Relaxed surfaces of B5Hf2LiMg (R-3m)

Miller indices refer to the conventional cell with roughly a = 3.1 Å, c = 75.2 Å. A slab's termination, or an adsorbate's site, needn't be the most stable one. Unless it was free, the lattice is the bulk crystal's, which may come from another functional.

A (0001) slab (10 B, 4 Hf, 2 Li and 2 Mg atoms), relaxed in r2SCAN with the first 12 atoms held:
18
Lattice="3.1247 0 0 -1.5623 2.7061 0 0 0 37.1984" pbc="T T F"
Li 0 0 12.901
B 1.562 0.902 14.359
B 0 1.804 14.363
Hf 0 0 16.077
B 1.562 0.902 17.814
B 0 1.804 17.814
Hf 0 0 19.551
B 1.562 0.902 21.3
B 0 1.804 21.3
Hf 0 0 23.048
B 1.562 0.902 24.786
B 0 1.804 24.786
Mg 0 0 7.442
Mg 1.562 0.902 10.131
Hf 0 0 26.531
B 1.562 0.902 28.249
B 0 1.804 28.249
Li 0 0 29.608

A (1 0 -1 10) slab (40 B, 16 Hf, 8 Li and 8 Mg atoms), relaxed in r2SCAN:
72
Lattice="3.1247 0 0 0 26.5538 0 0 0 28.9513" pbc="T T F"
B 0 13.829 8.129
B 1.562 14.069 8.491
Hf 0 16.182 8.729
B 1.562 17.942 9.015
B 0 18.361 9.703
Hf 1.562 20.31 9.998
Li 0 13.027 10.195
B 1.562 14.857 10.196
B 0 22.1 10.291
Mg 1.562 10.227 10.504
B 0 15.184 11.014
B 1.562 22.535 10.969
Mg 0 7.662 11.096
Hf 1.562 17.081 11.27
Hf 0 24.464 11.307
B 0 19.018 11.447
Li 1.562 4.98 11.58
B 1.562 26.26 11.627
B 0 0.12 12.318
B 1.562 19.343 12.287
Li 1.562 14.123 12.421
Hf 1.562 2.048 12.636
Hf 0 21.242 12.563
B 0 15.809 12.705
B 1.562 23.168 12.749
B 0 3.88 12.944
Mg 0 11.352 12.89
B 1.562 16.124 13.544
Mg 1.562 8.725 13.573
B 0 23.5 13.591
B 1.562 4.24 13.727
Hf 0 18.051 13.766
Hf 1.562 25.386 13.886
Li 0 5.944 14.032
B 1.562 19.95 14.04
B 0 0.755 14.079
B 1.562 1.089 14.912
Li 0 15.095 14.919
B 0 20.284 14.873
Hf 1.562 22.206 15.066
Hf 0 2.988 15.185
B 1.562 16.799 15.225
B 1.562 4.914 15.407
Mg 1.562 12.314 15.379
B 0 24.093 15.36
B 0 17.159 16.007
Mg 0 9.686 16.061
B 0 5.23 16.246
B 1.562 24.424 16.202
Hf 1.562 18.99 16.316
Hf 0 26.35 16.388
Li 1.562 6.915 16.531
B 0 20.919 16.633
B 1.562 1.695 16.664
B 1.562 21.332 17.324
Li 1.562 16.059 17.371
B 0 2.021 17.504
Hf 0 23.129 17.644
Hf 1.562 3.958 17.681
B 0 5.855 17.938
Mg 0 13.376 17.855
B 1.562 25.057 17.983
Mg 1.562 10.811 18.448
B 0 25.492 18.66
B 1.562 6.181 18.755
Li 0 8.011 18.756
Hf 1.562 0.729 18.954
B 0 2.677 19.249
B 1.562 3.096 19.936
Hf 0 4.856 20.222
B 1.562 6.97 20.461
B 0 7.209 20.823

A (1 0 -1 10) slab (60 B, 24 Hf, 12 Li and 12 Mg atoms), relaxed in r2SCAN:
108
Lattice="3.1247 0 0 0 26.5538 0 0 0 34.0416" pbc="T T F"
B 0 13.918 7.969
B 1.562 14.146 8.338
Hf 0 16.252 8.632
B 1.562 18 8.965
B 0 18.407 9.656
Li 0 13.049 10
Hf 1.562 20.348 9.968
Mg 1.562 10.138 10.138
B 1.562 14.886 10.066
B 0 22.143 10.278
B 0 15.192 10.889
B 1.562 22.575 10.963
Hf 1.562 17.085 11.203
Hf 0 24.508 11.316
B 0 19.037 11.397
Mg 0 7.878 11.509
Li 1.562 5.089 11.701
B 1.562 26.306 11.656
B 1.562 19.34 12.242
Li 1.562 14.094 12.261
B 0 0.169 12.354
Mg 0 11.207 12.527
Hf 0 21.252 12.542
B 0 15.778 12.605
Hf 1.562 2.103 12.694
B 1.562 23.198 12.74
B 0 3.942 13.025
B 1.562 16.07 13.453
B 0 23.511 13.592
Hf 0 18.004 13.713
B 1.562 4.288 13.823
Hf 1.562 25.416 13.898
Mg 1.562 8.915 13.994
B 1.562 19.934 13.962
B 0 0.792 14.117
Li 0 5.992 14.16
Li 0 15.006 14.813
B 0 20.239 14.808
B 1.562 1.116 14.961
Mg 1.562 12.134 15.023
B 1.562 16.69 15.143
Hf 1.562 22.178 15.064
Hf 0 3.028 15.256
B 0 24.102 15.327
B 1.562 4.943 15.513
B 0 16.998 15.992
Hf 1.562 18.912 16.238
B 1.562 24.416 16.168
B 0 5.255 16.361
Hf 0 26.345 16.434
Mg 0 9.836 16.526
B 0 20.848 16.506
B 1.562 1.716 16.691
Li 1.562 6.941 16.694
Li 1.562 15.935 17.348
B 1.562 21.161 17.351
B 0 2.029 17.535
Mg 0 13.04 17.515
Hf 0 23.086 17.607
B 0 17.622 17.681
Hf 1.562 3.965 17.804
B 1.562 25.014 17.874
B 0 5.879 18.05
B 1.562 17.934 18.529
B 0 25.329 18.715
Hf 0 19.849 18.785
B 1.562 6.187 18.898
Hf 1.562 0.699 18.978
Mg 1.562 10.743 19.018
B 1.562 21.761 19.081
B 0 2.638 19.234
Li 0 7.871 19.228
Li 0 16.885 19.882
B 0 22.084 19.924
Mg 1.562 13.962 20.048
B 1.562 2.943 20.079
Hf 1.562 24.015 20.144
B 1.562 18.589 20.219
Hf 0 4.873 20.329
B 0 25.92 20.45
B 1.562 6.807 20.588
B 0 18.935 21.016
Hf 1.562 20.774 21.347
B 1.562 26.233 21.301
B 0 7.099 21.437
Hf 0 1.625 21.499
Mg 0 11.669 21.514
B 0 22.708 21.687
B 1.562 3.537 21.8
Li 1.562 8.783 21.781
Li 1.562 17.788 22.341
B 1.562 23.125 22.386
Mg 0 14.999 22.532
B 0 3.84 22.644
Hf 0 24.923 22.726
Hf 1.562 5.792 22.839
B 1.562 0.302 23.079
B 0 7.685 23.152
B 0 0.734 23.764
Mg 1.562 12.739 23.904
B 1.562 7.99 23.975
Li 0 9.828 24.042
Hf 1.562 2.529 24.074
B 0 4.47 24.386
B 1.562 4.877 25.076
Hf 0 6.625 25.41
B 1.562 8.731 25.704
B 0 8.959 26.073

A (01-18) slab (40 B, 16 Hf, 8 Li and 8 Mg atoms), relaxed in r2SCAN:
72
Lattice="3.1247 0 0 0 25.9964 0 0 0 27.6988" pbc="T T F"
Hf 0 5.025 7.709
B 1.562 3.28 8.083
Li 0 8.001 8.573
B 0 2.91 8.802
B 1.562 6.313 9.016
Hf 1.562 0.989 9.196
B 0 25.219 9.592
B 0 6.109 9.86
Mg 1.562 10.359 9.875
Mg 0 12.995 10.048
Hf 1.562 4.265 10.288
B 1.562 24.823 10.292
B 1.562 17.232 10.418
B 0 2.353 10.58
Hf 0 22.91 10.727
B 0 17.201 10.851
Li 1.562 7.291 11.127
B 1.562 21.147 11.134
B 1.562 2.082 11.443
B 0 5.64 11.619
Li 1.562 15.371 11.588
Hf 0 0.206 11.817
B 0 20.76 11.845
B 1.562 24.283 12.096
Hf 1.562 18.846 12.239
B 1.562 5.382 12.474
Mg 0 9.743 12.482
Mg 1.562 12.44 12.62
B 0 16.854 12.664
Hf 0 3.469 12.861
B 0 23.993 12.954
B 1.562 1.575 13.22
Hf 1.562 22.121 13.345
B 1.562 16.627 13.506
B 0 20.209 13.632
Li 0 6.554 13.712
Li 0 14.936 13.986
B 0 1.28 14.067
B 1.562 4.862 14.192
Hf 1.562 25.365 14.354
B 1.562 19.915 14.479
B 0 23.493 14.745
Hf 0 18.021 14.838
B 0 4.635 15.035
Mg 1.562 9.049 15.078
Mg 0 11.746 15.217
B 1.562 16.108 15.224
Hf 1.562 2.643 15.46
B 1.562 23.203 15.603
B 0 0.729 15.854
Hf 0 21.283 15.882
Li 1.562 6.118 16.11
B 0 15.849 16.08
B 1.562 19.408 16.256
B 1.562 0.342 16.565
Li 1.562 14.198 16.572
B 0 4.288 16.848
Hf 0 24.576 16.971
B 0 19.136 17.119
B 1.562 4.257 17.28
Hf 1.562 17.224 17.41
B 1.562 22.663 17.407
Mg 0 8.494 17.651
Mg 1.562 11.13 17.824
B 0 15.381 17.839
B 0 22.267 18.107
Hf 1.562 20.5 18.503
B 1.562 15.177 18.683
B 0 18.58 18.897
Li 0 13.489 19.125
B 1.562 18.21 19.616
Hf 0 16.465 19.99

A (0 1 -1 11) slab (50 B, 20 Hf, 10 Li and 10 Mg atoms), relaxed in r2SCAN with the first 30 atoms held:
90
Lattice="3.1247 0 0 1.5623 26.8736 0 0 0 27.4281" pbc="T T F"
B 3.125 14.551 11.499
B 1.562 22 11.546
B 3.125 6.769 12.289
B 1.562 14.218 12.337
B 3.125 21.664 12.384
Hf 3.125 12.26 12.53
Li 1.562 5.081 12.589
Hf 1.562 19.738 12.589
B 1.562 10.313 12.727
B 3.125 17.791 12.786
Mg 1.562 25.936 13.11
Mg 1.562 1.834 13.241
B 3.125 9.979 13.565
B 1.562 17.457 13.624
Hf 1.562 8.032 13.762
Hf 3.125 15.51 13.821
Li 1.562 22.689 13.761
B 3.125 6.106 13.967
B 1.562 13.552 14.014
B 3.125 21.001 14.061
B 1.562 5.77 14.804
B 3.125 13.219 14.852
B 1.562 20.665 14.898
Hf 1.562 11.261 15.045
Li 3.125 4.082 15.104
Hf 3.125 18.739 15.104
B 3.125 9.313 15.241
B 1.562 16.792 15.301
Mg 3.125 24.937 15.625
Mg 3.125 0.835 15.756
Hf 3.125 14.206 7.551
Hf 1.562 21.654 7.606
Li 1.562 7.074 7.667
B 1.562 12.431 7.774
B 3.125 19.857 7.833
Mg 3.125 1.108 8.089
Mg 1.562 3.841 8.194
B 3.125 12.01 8.458
B 1.562 19.443 8.523
Hf 1.562 10.062 8.726
Li 1.562 24.631 8.678
Hf 3.125 17.53 8.787
B 1.562 15.554 8.944
B 3.125 8.205 9.004
B 3.125 22.846 9
B 1.562 7.824 9.783
B 3.125 15.217 9.778
B 1.562 22.6 9.827
Hf 1.562 13.294 10.037
Li 3.125 6.105 10.066
Hf 3.125 20.707 10.108
B 3.125 11.328 10.192
B 1.562 18.774 10.257
Mg 3.125 26.846 10.534
Mg 3.125 2.802 10.754
B 1.562 10.98 11.02
B 3.125 18.432 11.084
Li 3.125 23.674 11.211
Hf 3.125 9.051 11.261
Hf 1.562 16.495 11.282
B 1.562 7.119 11.457
B 1.562 8.969 16.084
B 3.125 16.449 16.138
Hf 3.125 7.045 16.233
Li 3.125 21.719 16.192
Hf 1.562 14.495 16.304
B 1.562 5.155 16.461
B 3.125 12.553 16.565
B 1.562 20.031 16.562
Li 1.562 3.088 17.103
B 3.125 4.812 17.273
B 1.562 12.224 17.408
B 3.125 19.751 17.386
Hf 3.125 10.207 17.606
Hf 1.562 17.714 17.638
B 1.562 8.246 17.819
B 3.125 15.789 17.86
Mg 1.562 25.529 18.198
B 3.125 7.827 18.515
B 1.562 15.378 18.55
Li 1.562 21.053 18.591
Hf 1.562 6.018 18.753
Hf 3.125 13.606 18.85
B 3.125 3.966 18.946
Mg 1.562 1.149 18.965
B 1.562 11.561 19.174
B 3.125 19.229 19.167
B 1.562 3.589 19.27
B 3.125 11.382 19.641
B 1.562 19.134 19.595

A (0 1 -1 11) slab (50 B, 20 Hf, 10 Li and 10 Mg atoms), relaxed in r2SCAN with the first 36 atoms held:
90
Lattice="3.1247 0 0 1.5623 26.8736 0 0 0 28.7473" pbc="T T F"
B 3.125 16.76 12.23
B 1.562 4.782 12.324
B 1.562 24.209 12.278
Hf 3.125 2.856 12.53
Li 1.562 15.072 12.53
Hf 3.125 22.251 12.471
B 1.562 0.908 12.727
B 1.562 20.304 12.667
Mg 3.125 9.053 13.051
Mg 1.562 11.826 13.182
B 3.125 19.97 13.506
B 3.125 0.575 13.565
Li 3.125 5.807 13.702
Hf 1.562 18.023 13.703
Hf 3.125 25.501 13.762
B 3.125 16.097 13.908
B 1.562 4.119 14.002
B 1.562 23.543 13.954
B 1.562 15.761 14.745
B 3.125 3.783 14.839
B 3.125 23.21 14.793
Hf 1.562 1.856 15.045
Li 3.125 14.073 15.045
Hf 1.562 21.252 14.985
B 3.125 19.305 15.182
B 1.562 26.783 15.242
Mg 1.562 8.054 15.566
Mg 3.125 10.826 15.696
B 1.562 18.971 16.021
B 3.125 26.45 16.08
Li 1.562 4.808 16.217
Hf 3.125 17.024 16.218
Hf 1.562 24.502 16.277
B 1.562 15.098 16.423
B 3.125 3.12 16.517
B 3.125 22.544 16.469
Hf 3.125 4.765 7.54
B 1.562 2.991 7.786
Mg 3.125 10.848 7.942
Mg 1.562 13.476 8.232
B 3.125 2.562 8.466
Li 3.125 7.718 8.615
Hf 1.562 0.608 8.714
B 1.562 5.952 8.942
B 1.562 25.682 8.987
B 3.125 17.661 9.202
B 1.562 17.59 9.631
B 3.125 25.229 9.664
B 3.125 5.703 9.765
Hf 1.562 23.278 9.954
Hf 1.562 3.82 10.054
B 3.125 1.867 10.189
Li 3.125 15.696 10.166
B 3.125 21.469 10.216
Mg 1.562 9.915 10.446
Mg 3.125 12.671 10.719
B 1.562 21.022 10.912
B 1.562 1.545 11.028
Li 1.562 6.778 11.145
Hf 3.125 19.088 11.151
Hf 1.562 26.495 11.278
B 1.562 17.064 11.41
B 3.125 24.544 11.423
B 3.125 5.103 11.489
B 1.562 2.817 17.337
B 3.125 14.775 17.257
B 1.562 22.208 17.325
Hf 3.125 20.257 17.47
Hf 3.125 0.793 17.593
Li 1.562 13.087 17.6
B 1.562 18.335 17.719
B 3.125 25.73 17.834
Mg 3.125 7.262 18.095
Mg 1.562 9.963 18.278
B 1.562 25.287 18.53
Li 3.125 4.161 18.57
B 3.125 18.01 18.559
Hf 1.562 16.055 18.694
Hf 3.125 23.476 18.794
B 3.125 14.181 18.976
B 1.562 2.289 19.117
B 1.562 21.523 19.082
B 3.125 2.208 19.546
B 1.562 13.908 19.798
B 3.125 21.07 19.761
Hf 1.562 19.272 20.035
Li 3.125 12.173 20.063
B 3.125 17.315 20.275
B 1.562 16.886 20.958
Hf 3.125 15.113 21.2

A (10-14) slab (40 B, 16 Hf, 8 Li and 8 Mg atoms), relaxed in r2SCAN:
72
Lattice="3.1247 0 0 0 25.2341 0 0 0 27.3002" pbc="T T F"
B 0 17.301 7.887
B 1.562 17.448 8.296
Hf 0 22.814 8.605
B 1.562 2.946 8.972
Hf 0 19.389 9.047
Mg 1.562 13.182 9.25
B 1.562 24.468 9.24
B 0 2.999 9.463
Li 0 16.015 9.69
B 1.562 21.223 9.657
Li 1.562 7.997 9.949
B 0 24.693 10.018
B 1.562 17.784 10.15
Mg 0 10.697 10.162
Hf 1.562 4.913 10.276
B 0 21.326 10.549
Hf 1.562 1.301 10.653
B 0 6.599 11.001
B 0 17.916 11.013
B 0 3.208 11.323
Hf 1.562 23.115 11.266
Hf 1.562 19.746 11.67
Mg 0 13.696 11.839
B 1.562 6.75 11.851
B 0 24.965 11.861
Li 1.562 16.556 12.122
B 1.562 3.339 12.208
B 0 21.555 12.379
Li 0 8.328 12.549
B 1.562 25.113 12.74
Mg 1.562 11.155 12.802
B 0 18.149 12.783
Hf 0 5.154 12.946
B 1.562 21.676 13.276
Hf 0 1.729 13.362
B 1.562 6.98 13.626
B 1.562 18.254 13.674
Hf 0 23.506 13.939
B 1.562 3.558 14.024
Hf 0 20.08 14.354
B 0 7.085 14.517
Mg 1.562 14.079 14.498
B 1.562 0.121 14.56
Li 0 16.906 14.751
B 0 3.679 14.921
B 1.562 21.895 15.092
Li 1.562 8.678 15.178
B 0 0.27 15.439
B 1.562 18.484 15.449
Mg 0 11.538 15.461
Hf 1.562 5.488 15.631
Hf 1.562 2.12 16.034
B 0 22.026 15.977
B 0 7.319 16.287
B 0 18.635 16.299
Hf 1.562 23.933 16.648
B 0 3.908 16.751
Hf 1.562 20.321 17.024
Mg 0 14.537 17.138
B 1.562 7.45 17.151
B 0 0.541 17.283
Li 1.562 17.237 17.351
B 1.562 4.011 17.643
Li 0 9.219 17.611
B 0 22.235 17.837
B 1.562 0.766 18.06
Mg 1.562 12.052 18.05
Hf 0 5.846 18.253
B 1.562 22.288 18.328
Hf 0 2.421 18.695
B 1.562 7.786 19.004
B 0 7.933 19.414

A (10-11) slab (40 B, 16 Hf, 8 Li and 8 Mg atoms), relaxed in r2SCAN with the first 26 atoms held:
72
Lattice="3.1247 0 0 -1.5623 24.9911 0 0 0 25.691" pbc="T T F"
B 1.562 3.516 10.917
B 1.562 0.033 11.043
B 0 21.54 11.168
B 0 18.091 11.293
B 0 6.998 11.694
B 0 3.549 11.818
B 0 0.065 11.944
B 1.562 21.572 12.07
B 1.562 18.12 12.195
Mg 1.562 13.888 12.347
Li 1.562 8.491 12.542
Hf 1.562 5.317 12.657
Hf 1.562 1.845 12.782
Hf 0 23.341 12.909
Hf 0 19.869 13.034
Li 0 16.696 13.149
Mg 0 11.298 13.344
B 0 7.066 13.496
B 0 3.614 13.621
B 0 0.13 13.747
B 1.562 21.638 13.873
B 1.562 18.189 13.997
B 1.562 7.095 14.398
B 1.562 3.646 14.523
B 1.562 0.163 14.648
B 0 21.67 14.774
Hf 0 23.166 7.567
Hf 0 19.69 7.701
Li 0 16.594 7.791
Mg 0 9.729 7.875
B 1.562 24.76 8.371
B 0 3.445 8.517
B 0 7.366 8.538
B 1.562 21.453 8.456
B 1.562 18.122 8.61
B 1.562 3.467 9.017
B 1.562 7.195 8.996
B 0 24.917 9.168
B 0 21.485 9.346
B 0 18.085 9.485
Mg 0 13.886 9.617
Hf 0 5.334 9.922
Hf 0 1.676 10.035
Hf 1.562 23.217 10.238
Li 0 8.669 10.333
Hf 1.562 19.805 10.345
Li 1.562 16.616 10.426
Mg 1.562 11.278 10.453
B 1.562 7.02 10.845
B 0 18.167 14.846
Mg 0 13.908 15.237
Hf 0 5.381 15.346
Li 0 8.57 15.265
Li 1.562 16.517 15.358
Hf 0 1.97 15.453
Hf 1.562 23.511 15.656
Hf 1.562 19.852 15.769
Mg 1.562 11.3 16.074
B 1.562 7.101 16.206
B 1.562 3.701 16.345
B 1.562 0.269 16.523
B 0 17.992 16.695
B 0 21.72 16.674
B 0 7.065 17.081
B 0 3.733 17.235
B 1.562 17.82 17.153
B 1.562 21.741 17.174
B 0 0.426 17.32
Mg 1.562 15.457 17.816
Li 1.562 8.592 17.9
Hf 1.562 5.496 17.99
Hf 1.562 2.021 18.124

A (01-12) slab (40 B, 16 Hf, 8 Li and 8 Mg atoms), relaxed in r2SCAN:
72
Lattice="3.1247 0 0 0 25.0399 0 0 0 25.5441" pbc="T T F"
Hf 0 1.894 7.644
Hf 0 5.266 7.988
B 1.562 17.686 8.058
Li 0 8.338 8.196
B 1.562 21.581 8.191
B 1.562 0.265 8.339
B 0 17.74 8.492
Mg 0 13.542 8.569
B 1.562 3.5 8.681
B 0 21.532 8.672
B 1.562 6.772 8.979
Mg 1.562 10.929 8.974
B 0 0.051 9.121
Hf 1.562 19.612 9.515
B 0 3.414 9.568
Li 1.562 16.147 9.614
B 0 6.754 9.848
Hf 1.562 23.283 9.819
Hf 1.562 1.652 10.337
B 0 17.798 10.352
B 0 21.364 10.529
Hf 1.562 5.012 10.648
Li 1.562 8.178 10.838
B 0 24.872 10.977
Mg 1.562 13.513 11.215
B 1.562 17.768 11.224
B 0 3.248 11.411
B 1.562 21.264 11.414
B 0 6.653 11.65
Mg 0 10.859 11.656
B 1.562 24.748 11.86
Li 0 16.239 12.063
Hf 0 19.457 12.196
B 1.562 3.157 12.313
B 1.562 6.592 12.545
Hf 0 22.911 12.519
Hf 0 1.349 13.025
B 1.562 17.668 12.999
B 1.562 21.103 13.231
Hf 0 4.803 13.348
Li 0 8.021 13.481
B 1.562 24.552 13.684
Mg 0 13.402 13.889
B 0 17.607 13.894
B 1.562 2.996 14.13
B 0 21.012 14.133
B 1.562 6.492 14.32
Mg 1.562 10.747 14.329
B 0 24.428 14.567
Li 1.562 16.082 14.706
Hf 1.562 19.248 14.896
B 0 2.896 15.015
B 0 6.462 15.192
Hf 1.562 22.608 15.207
Hf 1.562 0.977 15.726
B 0 17.506 15.696
Li 1.562 8.113 15.93
Hf 1.562 4.648 16.029
B 0 20.846 15.976
B 0 24.209 16.423
Mg 1.562 13.331 16.57
B 1.562 17.488 16.565
B 0 2.728 16.872
B 1.562 20.76 16.863
Mg 0 10.718 16.975
B 0 6.52 17.052
B 1.562 23.995 17.205
Li 0 15.922 17.348
B 1.562 2.679 17.353
B 1.562 6.574 17.486
Hf 0 18.994 17.556
Hf 0 22.366 17.9

A (10-17) slab (40 B, 16 Hf, 8 Li and 8 Mg atoms), relaxed in r2SCAN with the first 34 atoms held:
72
Lattice="3.1247 0 0 -1.5623 25.7606 0 0 0 28.2149" pbc="T T F"
B 1.562 20.612 11.901
B 0 24.213 11.921
B 1.562 5.623 11.969
Mg 1.562 12.716 12.037
Li 0 15.628 12.231
Hf 0 0.369 12.367
B 1.562 17.266 12.747
B 1.562 2.274 12.816
B 0 5.841 12.844
B 0 20.833 12.776
Hf 1.562 22.739 13.224
Li 1.562 7.479 13.361
Mg 0 10.392 13.555
B 0 17.484 13.622
B 0 2.495 13.69
B 0 24.655 13.67
Hf 1.562 4.4 14.139
Hf 1.562 19.371 14.076
B 0 21.276 14.525
B 1.562 24.876 14.545
B 0 6.287 14.593
Mg 0 13.379 14.66
Li 1.562 16.292 14.854
Hf 1.562 1.032 14.991
B 0 2.937 15.439
B 0 17.93 15.371
B 1.562 21.497 15.399
B 1.562 6.504 15.468
Hf 0 23.402 15.848
Li 0 8.142 15.984
Mg 1.562 11.055 16.178
B 1.562 18.147 16.246
B 1.562 3.158 16.314
B 1.562 25.318 16.294
B 1.562 15.892 7.932
B 0 16.083 8.327
B 0 23.456 8.694
Hf 1.562 18.138 8.857
B 1.562 23.59 9.182
B 0 19.846 9.359
Mg 0 11.869 9.553
Hf 0 25.571 9.753
Li 1.562 14.819 9.857
B 0 16.639 10.13
B 1.562 20.144 10.116
B 0 1.553 10.27
Hf 0 22.047 10.557
Li 0 6.829 10.777
B 1.562 1.87 11.001
Mg 1.562 9.577 10.951
B 1.562 16.852 10.987
B 1.562 24.014 11.025
Hf 0 3.758 11.525
Hf 0 18.708 11.49
Hf 0 5.046 16.734
Hf 0 20.03 16.693
B 1.562 6.9 17.236
B 1.562 21.926 17.241
B 0 25.535 17.175
Mg 1.562 14.202 17.264
Li 0 16.951 17.439
Hf 0 1.708 17.584
B 0 22.267 17.969
B 1.562 3.564 18.122
B 0 7.109 18.094
Li 1.562 8.936 18.374
Hf 1.562 24.016 18.398
Mg 0 11.91 18.661
B 0 3.874 18.863
Hf 1.562 5.598 19.367
B 0 7.654 19.893
B 1.562 7.84 20.286

A (10-17) slab (40 B, 16 Hf, 8 Li and 8 Mg atoms), relaxed in r2SCAN:
72
Lattice="3.1247 0 0 -1.5623 25.7606 0 0 0 25.5913" pbc="T T F"
B 1.562 16.001 7.789
B 1.562 1.174 7.863
Hf 1.562 21.553 7.999
B 0 16.188 8.183
B 0 1.272 8.347
Li 1.562 6.293 8.35
Mg 0 8.956 8.386
B 0 23.264 8.474
Hf 1.562 18.185 8.758
Hf 1.562 3.255 8.98
B 0 20.068 9.191
B 1.562 23.559 9.228
B 0 4.996 9.545
Mg 0 11.967 9.488
Li 1.562 14.874 9.697
Hf 0 25.451 9.69
B 0 16.688 10.002
B 1.562 20.252 10.072
B 0 1.651 10.182
B 1.562 5.232 10.376
Hf 0 22.102 10.618
B 1.562 16.895 10.849
Li 0 6.857 10.939
B 1.562 1.866 11.049
Mg 1.562 9.676 10.957
B 1.562 23.999 11.039
Hf 0 18.783 11.333
Hf 0 3.742 11.617
B 1.562 20.651 11.871
B 0 24.229 11.9
B 1.562 5.623 12.125
Mg 1.562 12.733 12.054
Li 0 15.647 12.085
Hf 0 0.368 12.348
B 1.562 17.298 12.589
B 1.562 2.251 12.838
B 0 20.856 12.753
B 0 5.809 13.002
Hf 1.562 22.74 13.243
Li 1.562 7.461 13.506
Mg 0 10.374 13.538
B 0 17.485 13.466
B 0 2.456 13.72
B 0 24.639 13.691
Hf 1.562 19.365 13.975
Hf 1.562 4.324 14.259
B 0 21.242 14.542
Mg 0 13.431 14.634
B 1.562 24.869 14.552
B 0 6.213 14.742
Li 1.562 16.251 14.652
Hf 1.562 1.006 14.974
B 0 17.875 15.216
B 1.562 21.457 15.41
B 0 2.856 15.519
B 1.562 6.42 15.59
Li 0 8.234 15.895
Hf 0 23.418 15.902
B 1.562 18.111 16.047
Mg 1.562 11.141 16.103
B 1.562 3.039 16.4
B 1.562 25.309 16.364
Hf 0 19.853 16.611
Hf 0 4.923 16.833
B 0 25.605 17.117
Mg 1.562 14.152 17.206
Li 0 16.815 17.241
B 1.562 21.835 17.244
B 1.562 6.919 17.409
Hf 0 1.555 17.592
B 0 21.934 17.729
B 0 7.106 17.802
